Relaxed structures: AgRhGeS4

In AgRhGeS4, every Ag atom was replaced by K or Au. Each began in the structure of AgRhGeS4, and the atoms and the lattice relaxed within its symmetry.

AgRhGeS4 (Imma), relaxed in PBEsol (VASP):
{"group": "Imma", "cell": {"a": 7.13, "b": 7.222, "c": 9.967}, "sites": [["Ag", "4e", 0, 0.25, 0.619], ["Ge", "4c", 0.25, 0.25, 0.25], ["Rh", "4a", 0, 0, 0], ["S", "8h", 0, 0.0201, 0.2352], ["S", "8i", 0.213, 0.25, 0.0117]]}

AgRhGeS4 (Imma), relaxed in WC (GPAW):
{"group": "Imma", "cell": {"a": 7.149, "b": 7.244, "c": 9.994}, "sites": [["Ag", "4e", 0, 0.25, 0.6192], ["Ge", "4c", 0.25, 0.25, 0.25], ["Rh", "4a", 0, 0, 0], ["S", "8h", 0, 0.0204, 0.2356], ["S", "8i", 0.2137, 0.25, 0.0117]]}

KRhGeS4 (Imma), unstable to distortion according to a learned potential, relaxed in PBEsol (VASP):
{"group": "Imma", "cell": {"a": 7.408, "b": 8.286, "c": 9.477}, "sites": [["Ge", "4a", 0, 0, 0], ["K", "4e", 0, 0.25, 0.2894], ["Rh", "4d", 0.25, 0.25, 0.75], ["S", "8h", 0, 0.0766, 0.7529], ["S", "8i", 0.2212, 0.25, 0.9978]]}

KRhGeS4 (Imma), unstable to distortion according to a learned potential, relaxed in WC (GPAW):
{"group": "Imma", "cell": {"a": 7.441, "b": 8.286, "c": 9.492}, "sites": [["Ge", "4a", 0, 0, 0], ["K", "4e", 0, 0.25, 0.2913], ["Rh", "4d", 0.25, 0.25, 0.75], ["S", "8h", 0, 0.0756, 0.7528], ["S", "8i", 0.2203, 0.25, 0.9985]]}

AuRhGeS4 (Imma), relaxed in PBEsol (VASP):
{"group": "Imma", "cell": {"a": 7.121, "b": 7.196, "c": 9.926}, "sites": [["Au", "4e", 0, 0.25, 0.6165], ["Ge", "4c", 0.25, 0.25, 0.25], ["Rh", "4a", 0, 0, 0], ["S", "8h", 0, 0.0189, 0.2363], ["S", "8i", 0.2143, 0.25, 0.0104]]}

AuRhGeS4 (Imma), relaxed in WC (GPAW):
{"group": "Imma", "cell": {"a": 7.152, "b": 7.229, "c": 9.963}, "sites": [["Au", "4e", 0, 0.25, 0.617], ["Ge", "4c", 0.25, 0.25, 0.25], ["Rh", "4a", 0, 0, 0], ["S", "8h", 0, 0.0199, 0.2364], ["S", "8i", 0.2142, 0.25, 0.0107]]}

KRhGeS4 (Imma), held on the lattice of AgRhGeS4, relaxed in r2SCAN (VASP):
{"group": "Imma", "cell": {"a": 7.193, "b": 7.267, "c": 10.058}, "sites": [["Ge", "4c", 0.25, 0.25, 0.25], ["K", "4e", 0, 0.25, 0.6127], ["Rh", "4a", 0, 0, 0], ["S", "8h", 0, 0.0315, 0.2312], ["S", "8i", 0.199, 0.25, 0.0216]]}

KRhGeS4 (Imma), held on the lattice of AgRhGeS4, relaxed in PBEsol (VASP):
{"group": "Imma", "cell": {"a": 7.131, "b": 7.22, "c": 9.968}, "sites": [["Ge", "4c", 0.25, 0.25, 0.25], ["K", "4e", 0, 0.25, 0.6113], ["Rh", "4a", 0, 0, 0], ["S", "8h", 0, 0.0298, 0.231], ["S", "8i", 0.1972, 0.25, 0.0206]]}

KRhGeS4 (Imma), held on the lattice of AgRhGeS4, relaxed in WC (GPAW):
{"group": "Imma", "cell": {"a": 7.152, "b": 7.245, "c": 9.989}, "sites": [["Ge", "4c", 0.25, 0.25, 0.25], ["K", "4e", 0, 0.25, 0.6123], ["Rh", "4a", 0, 0, 0], ["S", "8h", 0, 0.0302, 0.2315], ["S", "8i", 0.1982, 0.25, 0.0202]]}
